Relaxed point defects in Mg2Al2Se3S2 (P-3m1)

Each is one defect in a periodic cell, named by the atoms that it adds and removes. Nearby atoms may have rearranged, and its site needn't be the most stable one. Unless it was free, the lattice is the bulk crystal's, which may come from another functional.

Cr in place of one Mg atom (Al14CrMg13S14Se21, charge +1, atomic moments summing to 2.7 μB), relaxed in r2SCAN+rVV10:
63
Lattice="7.6287 6.6066 0 -1.9072 9.91 0 0 0 15.6836" pbc="T T T"
Se -0.022 6.617 -0.001
Se 3.812 6.583 -0.001
Se 1.929 9.93 0.004
Se 0 0.107 0.089
Se 1.815 3.251 0.087
Se 5.806 9.854 0.084
Cr 0.001 2.201 1.583
Mg 1.9 5.516 1.602
Mg 5.726 5.498 1.613
Mg 0.011 8.808 1.604
Mg 3.805 8.798 1.605
Mg 1.917 12.124 1.611
Mg 5.708 12.116 1.61
S -0.005 4.316 2.864
S 3.816 4.423 2.902
S 1.905 7.705 2.911
S 5.801 7.752 2.867
S 3.799 11.002 2.904
S -0.077 11.062 2.866
S 5.736 14.307 2.905
Al 0 4.379 5.056
Al 3.817 4.41 5.07
Al 1.911 7.707 5.08
Al 5.749 7.723 5.058
Al -0.021 11.03 5.058
Al 3.814 11.014 5.072
Al 5.724 14.314 5.072
Se 1.889 5.499 6.128
Se 5.72 5.523 6.126
Se -0.002 8.829 6.123
Se 3.826 8.806 6.126
Se 1.893 12.114 6.126
Se 5.729 12.107 6.127
Se -0.003 2.207 6.168
Se 0.007 4.405 9.547
Se 3.822 4.412 9.539
Se 5.722 7.709 9.547
Se 0.003 11 9.547
Se 3.804 11.008 9.54
Se 5.731 14.304 9.536
Se 1.909 7.705 9.57
Al 0 2.203 10.613
Al 1.909 5.5 10.627
Al 5.733 5.506 10.601
Al -0.009 8.807 10.628
Al 3.815 8.814 10.626
Al 1.896 12.123 10.604
Al 5.713 12.102 10.601
S 0 2.204 12.782
S 1.915 5.502 12.8
S 5.776 5.524 12.776
S -0.006 8.805 12.802
S 3.812 8.818 12.799
S 1.872 12.148 12.779
S 5.711 12.061 12.775
Mg 3.871 4.449 14.027
Mg 3.756 11.036 14.033
Mg 5.734 14.247 14.028
Mg 0.005 4.405 14.064
Mg 1.908 7.709 14.094
Mg 5.717 7.714 14.064
Mg -0.002 11.009 14.064
Se 3.818 13.224 15.655

Cr in place of one Mg atom (Al14CrMg13S14Se21, charge +3, atomic moments summing to 2.6 μB), relaxed in r2SCAN+rVV10:
63
Lattice="7.6287 6.6066 0 -1.9072 9.91 0 0 0 15.6836" pbc="T T T"
Se 3.842 6.611 -0.001
Se 0.029 0.155 0.065
Se 1.786 3.208 0.069
Se 5.805 9.87 0.079
Cr -0.06 2.261 1.631
Mg 1.852 5.576 1.705
Mg 5.679 5.559 1.699
Mg -0.04 8.892 1.709
Mg 3.757 8.855 1.709
Mg 1.85 12.176 1.704
Mg 5.648 12.172 1.708
S -0.062 4.348 2.885
S 3.762 4.481 2.915
S 1.848 7.765 2.934
S 5.767 7.819 2.895
S -0.143 11.136 2.912
S 3.738 11.058 2.925
S 5.684 14.368 2.912
Al -0.029 4.404 5.106
Al 3.787 4.439 5.106
Al 1.88 7.739 5.123
Al 5.722 7.753 5.111
Al 3.782 11.037 5.113
Al -0.043 11.056 5.121
Al 5.701 14.346 5.103
Se 1.864 5.53 6.148
Se 5.695 5.544 6.14
Se 5.697 12.139 6.14
Se -0.031 2.236 6.199
Se 3.795 8.832 6.154
Se -0.031 8.85 6.156
Se 1.872 12.149 6.154
Se 0.04 4.378 9.501
Se 3.848 4.381 9.5
Se 1.935 7.675 9.524
Se 5.745 7.68 9.497
Se 0.028 10.963 9.498
Se 3.837 10.978 9.495
Se 5.758 14.275 9.498
Al 0.026 2.171 10.534
Al 5.76 5.478 10.538
Al 1.922 12.086 10.533
Al 5.744 12.071 10.536
Al 1.94 5.473 10.566
Al 0.02 8.772 10.571
Al 3.841 8.784 10.558
S 0.057 2.146 12.722
S 5.841 5.47 12.733
S 5.759 11.991 12.731
S 1.916 12.094 12.728
S 1.978 5.443 12.762
S 0.039 8.729 12.767
S 3.871 8.764 12.753
Mg 0.064 4.337 13.93
Mg 3.939 4.401 13.909
Mg 5.785 7.662 13.937
Mg 0.049 10.938 13.931
Mg 3.793 10.981 13.914
Mg 5.771 14.16 13.932
Mg 1.97 7.648 13.967
Se 0.001 6.595 15.681
Se 1.924 9.906 15.676
Se 3.786 13.198 15.654

Cr in place of one Mg atom (Al14CrMg13S14Se21, charge +2, atomic moments summing to 2 μB), loosely relaxed in HSE06:
63
Lattice="7.6287 6.6066 0 -1.9072 9.91 0 0 0 15.6836" pbc="T T T"
Se -0.006 6.603 0.012
Se 3.828 6.614 0.008
Se 1.922 9.903 0.009
Se 0.006 0.126 0.079
Se 1.807 3.24 0.078
Se 5.821 9.862 0.088
Cr -0.022 2.233 1.575
Mg 5.71 5.528 1.648
Mg 1.884 5.532 1.653
Mg -0.025 8.849 1.663
Mg 3.784 8.828 1.669
Mg 5.676 12.139 1.672
Mg 1.878 12.151 1.66
S -0.03 4.316 2.853
S 3.8 4.451 2.898
S 1.875 7.726 2.905
S 5.803 7.791 2.856
S 3.766 11.029 2.905
S -0.115 11.1 2.866
S 5.708 14.331 2.899
Al -0.008 4.378 5.055
Al 3.811 4.418 5.07
Al 1.897 7.716 5.081
Al 5.751 7.736 5.055
Al -0.033 11.041 5.06
Al 3.805 11.023 5.078
Al 5.717 14.328 5.073
Se 1.879 5.504 6.106
Se 5.713 5.537 6.107
Se -0.012 8.842 6.113
Se 3.821 8.81 6.103
Se 1.881 12.122 6.111
Se 5.726 12.118 6.104
Se -0.01 2.216 6.159
Se 0.017 4.393 9.559
Se 3.832 4.402 9.563
Se 1.916 7.699 9.588
Se 5.73 7.702 9.554
Se 0.005 10.99 9.556
Se 3.814 11.002 9.564
Se 5.738 14.292 9.561
Al 0.006 2.192 10.609
Al 1.916 5.492 10.621
Al 5.741 5.502 10.602
Al -0.003 8.8 10.629
Al 3.826 8.804 10.621
Al 1.897 12.109 10.603
Al 5.727 12.091 10.606
S 0.025 2.181 12.783
S 1.951 5.481 12.801
S 5.794 5.493 12.781
S 0.009 8.77 12.808
S 3.842 8.8 12.8
S 5.732 12.042 12.787
S 1.886 12.124 12.784
Mg 0.043 4.38 14
Mg 3.896 4.424 13.994
Mg 1.94 7.684 14.032
Mg 5.752 7.686 14.005
Mg 0.015 10.973 14.019
Mg 3.769 11.016 13.985
Mg 5.746 14.218 14.008
Se 3.802 13.2 15.671

Cr in place of one Mg atom (Al14CrMg13S14Se21, charge +1, atomic moments summing to 2.7 μB), relaxed in HSE06:
63
Lattice="7.6287 6.6066 0 -1.9072 9.91 0 0 0 15.6836" pbc="T T T"
Se -0.018 6.62 0.005
Se 3.807 6.586 0.001
Se 1.929 9.923 0.011
Se 0 0.124 0.09
Se 1.798 3.243 0.083
Se 5.825 9.844 0.081
Cr 0.005 2.205 1.574
Mg 1.902 5.506 1.594
Mg 5.727 5.507 1.605
Mg 0.006 8.811 1.599
Mg 3.816 8.801 1.598
Mg 1.908 12.122 1.601
Mg 5.715 12.107 1.602
S -0.001 4.306 2.85
S -0.086 11.066 2.848
S 3.821 4.419 2.88
S 1.908 7.703 2.879
S 5.814 7.759 2.851
S 3.797 11.007 2.88
S 5.73 14.301 2.878
Al 0.001 4.381 5.033
Al 3.816 4.406 5.043
Al 1.908 7.709 5.045
Al 5.749 7.72 5.034
Al -0.016 11.024 5.032
Al 3.817 11.006 5.043
Al 5.733 14.318 5.041
Se 0.001 2.204 6.124
Se 1.891 5.503 6.096
Se 5.722 5.516 6.093
Se 0.002 8.828 6.104
Se 3.824 8.799 6.099
Se 1.898 12.109 6.095
Se 5.726 12.112 6.093
Se 0.013 4.394 9.564
Se 3.813 4.411 9.587
Se 1.908 7.707 9.587
Se 5.72 7.722 9.563
Se -0.012 11.01 9.569
Se 3.81 11.006 9.578
Se 5.729 14.309 9.586
Al -0.009 2.203 10.646
Al 5.725 5.522 10.625
Al -0.002 8.815 10.649
Al 3.81 8.809 10.649
Al 1.891 12.112 10.628
Al 5.725 12.096 10.625
Al 1.897 5.508 10.651
S 0 2.205 12.812
S 1.921 5.502 12.819
S 5.77 5.518 12.794
S -0.011 8.803 12.817
S 3.811 8.823 12.817
S 1.876 12.149 12.798
S 5.705 12.069 12.795
Mg 3.869 4.446 14.046
Mg 5.732 14.251 14.045
Mg 0.004 4.413 14.07
Mg 1.906 7.711 14.098
Mg 5.713 7.711 14.071
Mg 0.001 11.005 14.072
Mg 3.757 11.037 14.051
Se 3.821 13.225 15.671

Cr in place of one Mg atom (Al14CrMg13S14Se21, atomic moments summing to 3.4 μB), relaxed in HSE06:
63
Lattice="7.6287 6.6066 0 -1.9072 9.91 0 0 0 15.6836" pbc="T T T"
Se -0.014 6.61 0.001
Se 3.791 6.593 -0.001
Se 7.62 6.633 0.018
Se 1.883 9.914 0.003
Se 3.788 13.234 0.002
Se 1.835 3.264 0.052
Cr 0.021 2.196 1.575
Mg 1.894 5.491 1.599
Mg 5.73 5.513 1.589
Mg 0.007 8.811 1.608
Mg 3.819 8.817 1.571
Mg 1.902 12.104 1.613
Mg 5.72 12.099 1.581
S 5.794 7.755 2.84
S -0.007 4.365 2.873
S 3.828 4.413 2.889
S 1.931 7.69 2.884
S 0.042 10.985 2.925
S 3.823 11.011 2.887
S 5.729 14.303 2.884
Al 0.03 4.396 5.033
Al 3.846 4.405 5.047
Al 1.93 7.705 5.043
Al 5.784 7.725 5.011
Al 3.839 11.021 5.045
Al 5.749 14.317 5.042
Al 0.048 10.999 5.069
Se 0.032 2.207 6.12
Se 1.928 5.503 6.11
Se 5.747 5.531 6.097
Se 0.022 8.797 6.135
Se 3.853 8.804 6.082
Se 1.939 12.124 6.138
Se 5.751 12.114 6.107
Se -0.004 4.403 9.564
Se 3.803 4.407 9.576
Se 1.891 7.698 9.565
Se 5.715 7.713 9.558
Se -0.009 11.011 9.565
Se 3.8 11.011 9.573
Se 5.714 14.32 9.559
Al -0.014 2.205 10.64
Al 5.711 5.514 10.632
Al -0.014 8.811 10.638
Al 3.795 8.804 10.631
Al 1.888 12.116 10.644
Al 5.71 12.118 10.628
Al 1.89 5.505 10.652
S -0.014 2.207 12.798
S 1.892 5.496 12.812
S 5.72 5.519 12.791
S -0.013 8.807 12.796
S 3.792 8.811 12.786
S 1.883 12.124 12.805
S 5.7 12.125 12.784
Mg -0.035 4.407 14.097
Mg 3.823 4.42 14.082
Mg 1.894 7.71 14.098
Mg 5.701 7.722 14.097
Mg -0.02 11.005 14.093
Mg 3.793 11.017 14.09
Mg 5.709 14.314 14.096
Se 5.669 9.93 15.645

Cr in place of one Mg atom (Al14CrMg13S14Se21, charge +4, atomic moments summing to 2 μB), relaxed in HSE06:
63
Lattice="7.6287 6.6066 0 -1.9072 9.91 0 0 0 15.6836" pbc="T T T"
Se 0.046 0.131 0.046
Se 3.859 6.825 0.014
Se 1.906 10.053 0.001
Se 1.731 3.035 0.066
Se 5.792 9.782 0.09
Cr -0.071 2.213 1.634
Mg 5.682 5.572 1.745
Mg -0.038 8.908 1.729
Mg 5.666 12.182 1.744
Mg 1.832 5.609 1.831
Mg 3.758 8.894 1.834
Mg 1.879 12.196 1.823
S -0.064 4.303 2.877
S 3.757 4.505 2.919
S 5.766 7.807 2.918
S -0.142 11.135 2.922
S 5.704 14.377 2.905
S 1.835 7.804 2.96
S 3.778 11.089 2.965
Al -0.036 4.384 5.103
Al 3.781 4.448 5.122
Al 5.732 7.749 5.136
Al -0.059 11.056 5.135
Al 5.709 14.348 5.103
Al 1.868 7.755 5.155
Al 3.792 11.044 5.158
Se 1.85 5.528 6.13
Se 5.698 5.536 6.136
Se 5.715 12.147 6.141
Se 1.861 12.155 6.147
Se -0.031 2.237 6.22
Se 3.8 8.828 6.161
Se -0.043 8.858 6.169
Se 0.044 4.384 9.505
Se 3.853 4.379 9.488
Se 1.938 7.669 9.532
Se 5.734 7.679 9.483
Se 0.032 10.954 9.497
Se 3.842 10.982 9.487
Se 5.752 14.271 9.502
Al 0.02 2.166 10.491
Al 5.757 5.483 10.522
Al 3.839 8.793 10.543
Al 1.927 12.088 10.51
Al 5.741 12.069 10.531
Al 1.955 5.464 10.554
Al 0.018 8.76 10.552
S 0.043 2.143 12.682
S 5.843 5.474 12.722
S 3.85 8.791 12.739
S 5.741 11.997 12.733
S 1.906 12.098 12.707
S 2.005 5.425 12.759
S 0.032 8.683 12.757
Mg 0.06 4.326 13.828
Mg 0.029 10.9 13.797
Mg 3.968 4.39 13.862
Mg 1.972 7.632 13.898
Mg 5.782 7.669 13.858
Mg 3.779 11.002 13.887
Mg 5.762 14.158 13.911
Se 0.072 6.414 15.677
Se 3.782 13.259 15.67

Cr in place of one Mg atom (Al14CrMg13S14Se21, charge +3, atomic moments summing to 1.3 μB), loosely relaxed in HSE06:
63
Lattice="7.6287 6.6066 0 -1.9072 9.91 0 0 0 15.6836" pbc="T T T"
Se 3.798 6.716 0.004
Se 1.917 9.968 0.004
Se 0.022 0.128 0.054
Se 1.774 3.19 0.075
Se 5.83 9.816 0.085
Cr -0.013 2.221 1.601
Mg 5.739 5.543 1.654
Mg -0.016 8.874 1.678
Mg 1.92 12.18 1.744
Mg 5.679 12.155 1.701
Mg 1.902 5.561 1.753
Mg 3.801 8.85 1.757
S -0.023 4.313 2.856
S 3.829 4.482 2.907
S 1.87 7.761 2.925
S 5.813 7.786 2.872
S 3.796 11.047 2.936
S -0.096 11.117 2.876
S 5.733 14.347 2.895
Al -0.011 4.373 5.069
Al 3.812 4.43 5.094
Al 1.893 7.732 5.111
Al 5.753 7.734 5.08
Al -0.036 11.047 5.081
Al 3.812 11.026 5.118
Al 5.727 14.333 5.08
Se 1.873 5.51 6.11
Se 5.722 5.533 6.119
Se 3.825 8.81 6.128
Se -0.016 8.851 6.134
Se 1.881 12.132 6.124
Se 5.735 12.126 6.119
Se -0.012 2.218 6.179
Se 0.016 4.395 9.525
Se 3.83 4.39 9.514
Se 5.717 7.693 9.518
Se 0.009 10.976 9.524
Se 3.812 10.993 9.524
Se 5.734 14.288 9.517
Se 1.921 7.689 9.551
Al 0.001 2.183 10.543
Al 1.927 5.482 10.576
Al 5.735 5.491 10.555
Al -0.002 8.779 10.58
Al 3.821 8.803 10.588
Al 1.901 12.104 10.564
Al 5.718 12.089 10.56
S 0.011 2.159 12.726
S 5.787 5.482 12.745
S 1.956 5.455 12.766
S -0.015 8.724 12.773
S 3.832 8.808 12.778
S 5.71 12.035 12.753
S 1.856 12.112 12.753
Mg 0.021 4.353 13.882
Mg 3.908 4.417 13.938
Mg 1.923 7.665 13.941
Mg 5.751 7.669 13.936
Mg -0.02 10.925 13.911
Mg 3.749 11.032 13.942
Mg 5.719 14.199 13.968
Se 0.048 6.482 15.68
Se 3.784 13.213 15.664

Cr in place of one Mg atom (Al14CrMg13S14Se21, charge -2, atomic moments summing to 3.4 μB), relaxed in HSE06:
63
Lattice="7.6287 6.6066 0 -1.9072 9.91 0 0 0 15.6836" pbc="T T T"
Se -0.004 0.058 0.039
Se 1.879 3.298 0.024
Se 3.801 6.607 0.003
Se 1.889 9.92 0.003
Se 3.801 13.246 0.002
Cr 0.036 2.193 1.572
Mg 1.9 5.488 1.614
Mg 5.728 5.51 1.621
Mg 0.018 8.808 1.628
Mg 3.827 8.807 1.597
Mg 1.913 12.102 1.628
Mg 5.727 12.089 1.592
S 0 4.321 2.859
S 3.828 4.399 2.901
S 1.928 7.676 2.889
S 5.784 7.737 2.86
S 0.064 10.969 2.939
S 3.828 10.997 2.887
S 5.739 14.287 2.879
Al 0.012 4.465 5.044
Al 5.766 7.758 5.043
Al 3.855 4.431 5.078
Al 1.912 7.722 5.064
Al 0.033 11.039 5.099
Al 3.81 11.03 5.062
Al 5.761 14.34 5.054
Se 0.012 2.237 6.094
Se 1.937 5.508 6.094
Se 5.763 5.538 6.084
Se 0.02 8.804 6.125
Se 3.824 8.81 6.089
Se 1.935 12.129 6.136
Se 5.701 12.123 6.086
Se -0.006 4.379 9.581
Se 3.809 4.385 9.59
Se 1.889 7.676 9.583
Se 5.71 7.684 9.579
Se -0.009 10.985 9.585
Se 3.799 10.987 9.58
Se 5.711 14.299 9.577
Al -0.016 2.156 10.617
Al 1.89 5.456 10.627
Al 5.712 5.467 10.623
Al -0.019 8.763 10.624
Al 3.792 8.76 10.608
Al 1.891 12.071 10.619
Al 5.705 12.071 10.604
S -0.009 2.221 12.793
S 1.892 5.516 12.804
S 5.724 5.541 12.801
S -0.019 8.829 12.801
S 3.792 8.83 12.781
S 1.886 12.142 12.795
S 5.705 12.14 12.776
Mg -0.032 4.42 14.073
Mg 3.815 4.43 14.069
Mg 1.898 7.725 14.073
Mg 5.701 7.744 14.076
Mg -0.009 11.028 14.073
Mg 3.793 11.037 14.059
Mg 5.71 14.326 14.074
Se 5.648 9.951 15.631
Se -0.009 6.621 15.682
